Relaxed crystal structures

CuHg3AlO5 (P-3m1), relaxed in r2SCAN+rVV10:
{"group": "P-3m1", "cell": {"a": 3.318, "c": 28.934}, "sites": [["Cu", "2d", "1/3", "2/3", 0.2059], ["Hg", "1a", 0, 0, 0], ["Hg", "1b", 0, 0, 0.5], ["Hg", "2c", 0, 0, 0.2915], ["Hg", "2d", "1/3", "2/3", 0.1155], ["Al", "2d", "1/3", "2/3", 0.3948], ["O", "2c", 0, 0, 0.0689], ["O", "2c", 0, 0, 0.2117], ["O", "2c", 0, 0, 0.3946], ["O", "2d", "1/3", "2/3", 0.3303], ["O", "2d", "1/3", "2/3", 0.4592]]}

CuHg3AlO5 (P21/c), relaxed in r2SCAN+rVV10:
{"group": "P2_1/c", "cell": {"a": 26.196, "b": 3.638, "c": 5.697, "beta": 91.94}, "sites": [["Al", "4e", 0.0321, 0.2531, 0.1299], ["O", "4e", 0.0185, 0.7517, 0.1282], ["O", "4e", 0.0791, 0.2265, 0.3869], ["Hg", "4e", 0.1407, 0.5349, 0.4532], ["O", "4e", 0.2034, 0.8189, 0.5537], ["Cu", "4e", 0.2402, 0.4945, 0.7843], ["O", "4e", 0.2781, 0.1938, 0.0195], ["Hg", "4e", 0.3357, 0.5385, 0.125], ["O", "4e", 0.3932, 0.9068, 0.1956], ["Hg", "4e", 0.4557, 0.6278, 0.0482]]}

CuHg3AlO5 (P21), relaxed in r2SCAN+rVV10:
{"group": "P2_1", "cell": {"a": 26.778, "b": 3.65, "c": 5.616, "beta": 86.88}, "sites": [["Al", "2a", 0.0314, 0.2591, 0.8667], ["Al", "2a", 0.0314, 0.253, 0.3667], ["O", "2a", 0.0183, 0.7577, 0.8705], ["O", "2a", 0.0183, 0.7545, 0.3705], ["O", "2a", 0.0778, 0.2319, 0.1043], ["O", "2a", 0.0777, 0.2805, 0.6044], ["Hg", "2a", 0.1373, 0.55, 0.143], ["Hg", "2a", 0.1376, 0.9665, 0.6426], ["O", "2a", 0.198, 0.8461, 0.2146], ["O", "2a", 0.1991, 0.6779, 0.7133], ["Cu", "2a", 0.2354, 0.5142, 0.4219], ["Cu", "2a", 0.2347, 0.0133, 0.9228], ["O", "2a", 0.2722, 0.1844, 0.6335], ["O", "2a", 0.2705, 0.3367, 0.1329], ["Hg", "2a", 0.3388, 0.3863, 0.7215], ["O", "2a", 0.4077, 0.5656, 0.7865], ["Hg", "2a", 0.4645, 0.187, 0.753], ["O", "2a", 0.5232, -0.1677, 0.7354], ["Hg", "2a", 0.329, -0.0114, 0.227], ["Hg", "2a", 0.4131, 0.6597, 0.2593]]}

HgAl2O4 (P21/c), relaxed in r2SCAN+rVV10:
{"group": "P2_1/c", "cell": {"a": 7.603, "b": 3.691, "c": 5.729, "beta": 100.87}, "sites": [["Al", "4e", 0.1108, 0.2501, 0.1527], ["O", "4e", 0.0642, 0.75, 0.1411], ["O", "4e", 0.2747, 0.2221, 0.4438], ["Hg", "2b", 0.5, 0.5, 0.5]]}

CuHgO2 (P21/c), relaxed in r2SCAN+rVV10:
{"group": "P2_1/c", "cell": {"a": 5.62, "b": 3.498, "c": 5.502, "beta": 110.12}, "sites": [["Cu", "2a", 0, 0, 0], ["Hg", "2d", 0.5, 0, 0.5], ["O", "4e", 0.1957, 0.6788, 0.2915]]}

CuHg3AlO5 (P1), relaxed in r2SCAN+rVV10:
{"group": "P1", "cell": {"a": 26.76, "b": 3.654, "c": 5.623, "alpha": 90.01, "beta": 87.7, "gamma": 89.42}, "sites": [["Al", "1a", 0.0314, 0.259, 0.8647], ["Al", "1a", 0.032, 0.2526, 0.3647], ["Al", "1a", 0.9689, 0.761, 0.1285], ["Al", "1a", 0.9689, 0.7608, 0.6252], ["O", "1a", 0.018, 0.7585, 0.8676], ["O", "1a", 0.0192, 0.755, 0.3674], ["O", "1a", 0.9822, 0.2594, 0.1259], ["O", "1a", 0.9822, 0.2594, 0.6226], ["O", "1a", 0.0781, 0.2283, 0.1046], ["O", "1a", 0.078, 0.2767, 0.6065], ["O", "1a", 0.9234, 0.7458, 0.8856], ["O", "1a", 0.9226, 0.7772, 0.3856], ["Hg", "1a", 0.1377, 0.5395, 0.1486], ["Hg", "1a", 0.1381, 0.9611, 0.6503], ["O", "1a", 0.1986, 0.8257, 0.2275], ["O", "1a", 0.1995, 0.6688, 0.7263], ["Cu", "1a", 0.2354, 0.4894, 0.4381], ["Cu", "1a", 0.2355, -0.0067, 0.9416], ["O", "1a", 0.272, 0.1715, 0.656], ["O", "1a", 0.273, 0.3106, 0.1554], ["Hg", "1a", 0.3304, 0.4833, 0.7503], ["Hg", "1a", 0.3315, -0.0074, 0.2522], ["O", "1a", 0.3882, 0.7969, 0.8499], ["O", "1a", 0.3904, 0.6779, 0.3477], ["Cu", "1a", 0.4269, 0.4863, 0.0666], ["Cu", "1a", 0.4261, -0.0183, 0.5706], ["O", "1a", 0.4636, 0.1716, 0.2896], ["O", "1a", 0.4625, 0.2901, 0.7874], ["Hg", "1a", 0.5311, 0.3477, 0.3863], ["O", "1a", 0.6007, 0.5025, 0.4626], ["Hg", "1a", 0.6575, 0.12, 0.4306], ["O", "1a", 0.7161, 0.7598, 0.4197], ["Hg", "1a", 0.5199, 0.9363, 0.8934], ["Hg", "1a", 0.6033, 0.5939, 0.9315], ["Hg", "1a", 0.8516, 0.866, 0.8967], ["O", "1a", 0.7796, 0.0047, 0.9056], ["Hg", "1a", 0.7247, 0.6146, 0.9231], ["O", "1a", 0.6667, 0.2585, 0.9417], ["Hg", "1a", 0.8678, 0.3717, 0.3939], ["Hg", "1a", 0.7814, 0.0666, 0.4099]]}

CuHg3AlO5 (P21), relaxed in r2SCAN+rVV10:
{"group": "P2_1", "cell": {"a": 27.882, "b": 3.653, "c": 5.676, "beta": 92.9}, "sites": [["Al", "2a", 0.0301, 0.259, 0.8822], ["Al", "2a", 0.0301, 0.259, 0.3827], ["O", "2a", 0.0175, 0.7591, 0.8793], ["O", "2a", 0.0175, 0.7589, 0.3794], ["O", "2a", 0.0742, 0.284, 0.1434], ["O", "2a", 0.0744, 0.2339, 0.6435], ["Hg", "2a", 0.132, 0.9656, 0.1573], ["Hg", "2a", 0.1319, 0.5556, 0.6573], ["O", "2a", 0.1917, 0.6613, 0.1716], ["O", "2a", 0.1895, 0.8823, 0.6711], ["Cu", "2a", 0.2349, 0.8258, 0.43], ["Cu", "2a", 0.2349, 0.8261, 0.9348], ["O", "2a", 0.2775, 0.9781, 0.6929], ["O", "2a", 0.2809, -0.2069, 0.1938], ["Hg", "2a", 0.3452, -0.1999, 0.7105], ["O", "2a", 0.4129, 0.6149, 0.7285], ["Hg", "2a", 0.4671, 0.9957, 0.7416], ["O", "2a", 0.5227, 0.3558, 0.7554], ["Hg", "2a", 0.334, 0.2052, 0.2079], ["Hg", "2a", 0.4153, 0.5376, 0.2289]]}

CuHgO2 (Imma), relaxed in r2SCAN+rVV10:
{"group": "Imma", "cell": {"a": 5.61, "b": 11.425, "c": 3.556}, "sites": [["Cu", "4c", 0.25, 0.25, 0.25], ["Hg", "4a", 0, 0, 0], ["O", "8h", 0, 0.139, 0.3509]]}

CuHg3AlO5 (P21/c), relaxed in r2SCAN+rVV10:
{"group": "P2_1/c", "cell": {"a": 24.863, "b": 3.644, "c": 5.866, "beta": 99.9}, "sites": [["Al", "4e", 0.0342, 0.2464, 0.15], ["O", "4e", 0.0199, 0.7477, 0.1392], ["O", "4e", 0.0837, 0.2349, 0.4365], ["Hg", "4e", 0.1465, 0.5752, 0.4226], ["O", "4e", 0.2106, 0.8819, 0.362], ["Hg", "4e", 0.2671, 0.498, 0.2842], ["O", "4e", 0.3268, 0.1434, 0.2078], ["Hg", "4e", 0.3808, 0.5561, 0.0463], ["O", "4e", 0.4556, 0.9334, 0.1082], ["Cu", "4e", 0.4624, 0.2528, 0.3588]]}

CuHg3AlO5 (P21), relaxed in r2SCAN+rVV10:
{"group": "P2_1", "cell": {"a": 55.995, "b": 3.644, "c": 5.67, "beta": 92.9}, "sites": [["Hg", "2a", 0, -0.0959, 0.25], ["O", "2a", 0.0301, 0.1842, 0.2655], ["O", "2a", 0.0301, 0.1241, 0.7656], ["Al", "2a", 0.0521, 0.1542, 0.0265], ["Al", "2a", 0.0521, 0.1541, 0.5265], ["O", "2a", 0.0585, 0.6541, 0.0297], ["O", "2a", 0.0585, 0.6542, 0.5297], ["O", "2a", 0.0758, 0.154, 0.2884], ["O", "2a", 0.0758, 0.1542, 0.7884], ["Al", "2a", 0.0821, 0.654, 0.2916], ["Al", "2a", 0.0821, 0.6543, 0.7915], ["O", "2a", 0.1042, 0.6287, 0.0526], ["O", "2a", 0.1042, 0.6794, 0.5525], ["Hg", "2a", 0.1329, -0.0503, 0.0669], ["Hg", "2a", 0.1329, 0.359, 0.567], ["O", "2a", 0.162, 0.2688, 0.0815], ["O", "2a", 0.1621, 0.0427, 0.5816], ["Cu", "2a", 0.1844, 0.1528, 0.3414], ["Cu", "2a", 0.1844, 0.1527, 0.844], ["O", "2a", 0.2071, 0.2503, 0.104], ["O", "2a", 0.2069, 0.0591, 0.6039], ["Hg", "2a", 0.2351, -0.0966, 0.118], ["Hg", "2a", 0.2351, 0.4016, 0.618], ["O", "2a", 0.2638, 0.5685, 0.1324], ["O", "2a", 0.2628, 0.753, 0.6319], ["Cu", "2a", 0.2855, 0.7261, 0.3898], ["Cu", "2a", 0.2855, 0.7261, 0.8966], ["O", "2a", 0.3086, 0.7105, 0.1548], ["O", "2a", 0.306, 0.8927, 0.6534], ["Hg", "2a", 0.3403, 0.7581, 0.6704], ["O", "2a", 0.3748, 0.6054, 0.6874], ["Hg", "2a", 0.4005, 1, 0.7003], ["O", "2a", 0.4279, 0.3629, 0.714], ["Hg", "2a", 0.4584, 1.0561, 0.7292], ["O", "2a", 0.4876, 0.7281, 0.7438], ["Hg", "2a", 0.5164, 1.0699, 0.7582], ["O", "2a", 0.5442, 0.4261, 0.7721], ["Hg", "2a", 0.3351, 0.1438, 0.1678], ["Hg", "2a", 0.3788, 0.4153, 0.1895], ["Hg", "2a", 0.4231, 0.6497, 0.2116]]}

CuHg3AlO5 (P1), relaxed in r2SCAN+rVV10:
{"group": "P1", "cell": {"a": 27.866, "b": 3.655, "c": 5.679, "alpha": 89.98, "beta": 92.91, "gamma": 89.55}, "sites": [["Al", "1a", 0.0302, 0.251, 0.3825], ["Al", "1a", 0.0308, 0.251, 0.8825], ["Al", "1a", 0.9703, 0.7543, 0.1158], ["Al", "1a", 0.9703, 0.7542, 0.6192], ["O", "1a", 0.0173, 0.7519, 0.3792], ["O", "1a", 0.0185, 0.7518, 0.8795], ["O", "1a", 0.983, 0.2539, 0.119], ["O", "1a", 0.983, 0.254, 0.6224], ["O", "1a", 0.0748, 0.2232, 0.1445], ["O", "1a", 0.0747, 0.2735, 0.6425], ["O", "1a", 0.9267, 0.7743, 0.3566], ["O", "1a", 0.9261, 0.745, 0.8565], ["Hg", "1a", 0.1323, 0.5409, 0.1585], ["Hg", "1a", 0.1324, 0.9499, 0.6574], ["O", "1a", 0.1907, 0.856, 0.1725], ["O", "1a", 0.1911, 0.6316, 0.6726], ["Cu", "1a", 0.2358, 0.739, 0.4323], ["Cu", "1a", 0.2357, 0.739, 0.9352], ["O", "1a", 0.2813, 0.834, 0.195], ["O", "1a", 0.2809, 0.6443, 0.695], ["Hg", "1a", 0.3374, 0.484, 0.209], ["Hg", "1a", 0.3377, 0.9825, 0.7091], ["O", "1a", 0.3946, 0.1419, 0.2232], ["O", "1a", 0.3937, 0.3265, 0.7229], ["Cu", "1a", 0.439, 0.2777, 0.4819], ["Cu", "1a", 0.439, 0.2777, 0.9866], ["O", "1a", 0.4848, 0.2387, 0.2457], ["O", "1a", 0.482, 0.4183, 0.7449], ["Hg", "1a", 0.5501, 0.242, 0.7618], ["O", "1a", 0.618, 0.057, 0.7785], ["Hg", "1a", 0.6723, 0.4342, 0.7922], ["O", "1a", 0.728, 0.7906, 0.8061], ["Hg", "1a", 0.5377, 0.6486, 0.2586], ["Hg", "1a", 0.6187, 0.9802, 0.2788], ["Hg", "1a", 0.8577, 0.6624, 0.3391], ["O", "1a", 0.7886, 0.5304, 0.3213], ["Hg", "1a", 0.7359, 0.927, 0.3082], ["O", "1a", 0.6807, 0.2951, 0.2942], ["Hg", "1a", 0.8734, 0.1571, 0.843], ["Hg", "1a", 0.7908, 0.4779, 0.8221]]}

CuHg3AlO5 (P-1), relaxed in r2SCAN+rVV10:
{"group": "P-1", "cell": {"a": 27.699, "b": 3.638, "c": 5.745, "alpha": 90.04, "beta": 82.55, "gamma": 93.53}, "sites": [["Al", "2i", 0.0305, 0.2616, 0.357], ["Al", "2i", 0.0308, 0.2669, 0.8545], ["O", "2i", 0.0177, 0.7568, 0.3627], ["O", "2i", 0.0176, 0.7602, 0.8658], ["O", "2i", 0.076, 0.2832, 0.0786], ["O", "2i", 0.0744, 0.2864, 0.5773], ["Hg", "2i", 0.1267, 0.6997, 0.1024], ["O", "2i", 0.1835, 1.0671, 0.1473], ["Hg", "2i", 0.2434, 0.7876, 0.1839], ["O", "2i", 0.2983, 0.4583, 0.213], ["Hg", "2i", 0.146, 0.2364, 0.6016], ["Hg", "2i", 0.2342, 0.3412, 0.6825], ["O", "2i", 0.3015, 0.5963, 0.715], ["Cu", "2i", 0.3447, 0.4863, 0.4396], ["Cu", "2i", 0.3451, 0.4876, 0.9335], ["O", "2i", 0.3889, 0.3959, 0.1592], ["O", "2i", 0.3923, 0.5232, 0.6565], ["Hg", "2i", 0.4448, 0.7769, 0.1826], ["Hg", "2i", 0.4457, 0.1752, 0.6841], ["O", "2i", 0.4997, 0.151, 0.2495]]}

CuHg3AlO5 (P21), relaxed in r2SCAN:
{"group": "P2_1", "cell": {"a": 28.063, "b": 3.691, "c": 5.721, "beta": 92.95}, "sites": [["Al", "2a", 0.0297, 0.2592, 0.8823], ["Al", "2a", 0.0297, 0.259, 0.3826], ["O", "2a", 0.0172, 0.7593, 0.8793], ["O", "2a", 0.0172, 0.7589, 0.3793], ["O", "2a", 0.0735, 0.2805, 0.1435], ["O", "2a", 0.0736, 0.2375, 0.6435], ["Hg", "2a", 0.1313, 0.9693, 0.158], ["Hg", "2a", 0.1316, 0.5477, 0.6581], ["O", "2a", 0.1904, 0.6659, 0.1729], ["O", "2a", 0.1898, 0.86, 0.6728], ["Cu", "2a", 0.2345, 0.8014, 0.4312], ["Cu", "2a", 0.2345, 0.8013, 0.9369], ["O", "2a", 0.2777, 0.9237, 0.6949], ["O", "2a", 0.28, 0.7628, 0.1955], ["Hg", "2a", 0.3451, 0.7522, 0.7116], ["O", "2a", 0.4125, 0.5701, 0.7281], ["Hg", "2a", 0.467, 0.9391, 0.7419], ["O", "2a", 0.5227, 0.2899, 0.7558], ["Hg", "2a", 0.3336, 0.1624, 0.2087], ["Hg", "2a", 0.4149, 0.4861, 0.2288]]}

CuHg3AlO5 (P21), relaxed in r2SCAN:
{"group": "P2_1", "cell": {"a": 26.963, "b": 3.684, "c": 5.652, "beta": 86.95}, "sites": [["Al", "2a", 0.031, 0.2591, 0.8671], ["Al", "2a", 0.031, 0.2534, 0.367], ["O", "2a", 0.0179, 0.7576, 0.8707], ["O", "2a", 0.0179, 0.755, 0.3707], ["O", "2a", 0.077, 0.2357, 0.1051], ["O", "2a", 0.077, 0.2771, 0.6051], ["Hg", "2a", 0.1368, 0.5457, 0.1415], ["Hg", "2a", 0.1372, 0.9728, 0.641], ["O", "2a", 0.1975, 0.8352, 0.2114], ["O", "2a", 0.1987, 0.6916, 0.7101], ["Cu", "2a", 0.2348, 0.5157, 0.4238], ["Cu", "2a", 0.2341, 0.0141, 0.925], ["O", "2a", 0.2715, 0.1969, 0.6404], ["O", "2a", 0.2695, 0.3267, 0.14], ["Hg", "2a", 0.3382, 0.3894, 0.7251], ["O", "2a", 0.4067, 0.5664, 0.789], ["Hg", "2a", 0.4642, 0.2025, 0.7538], ["O", "2a", 0.5231, 0.859, 0.7349], ["Hg", "2a", 0.3285, 0.9927, 0.2316], ["Hg", "2a", 0.4128, 0.6736, 0.2607]]}

CuHg3AlO5 (Pc), relaxed in r2SCAN+rVV10:
{"group": "Pc", "cell": {"a": 25.658, "b": 3.672, "c": 5.671, "beta": 90.56}, "sites": [["Cu", "2a", 0, 0.2474, 0], ["Cu", "2a", 0.1987, 0.2489, 0.6946], ["Hg", "2a", 0.0991, 0.2323, 0.3591], ["Hg", "2a", 0.2997, 0.2888, 0.0092], ["Hg", "2a", 0.5816, 0.1547, 0.7877], ["Hg", "2a", 0.6993, 0.2238, 0.4802], ["Hg", "2a", 0.787, 0.2768, 0.7071], ["Hg", "2a", 0.9039, 0.3205, 0.3669], ["Al", "2a", 0.4101, 0.003, 0.3194], ["Al", "2a", 0.4752, 0.4976, 0.0722], ["O", "2a", 0.0382, 0.4692, 0.7403], ["O", "2a", 0.1608, 0.0703, 0.9698], ["O", "2a", 0.2362, 0.4226, 0.417], ["O", "2a", 0.3621, 0.0225, 0.5677], ["O", "2a", 0.4236, 0.4987, 0.8198], ["O", "2a", 0.4618, 0.0014, 0.5716], ["O", "2a", 0.5233, 0.4844, 0.3248], ["O", "2a", 0.6397, 0.2083, 0.2181], ["O", "2a", 0.8478, 0.3075, 0.963], ["O", "2a", 0.9614, 0.0105, 0.7452]]}
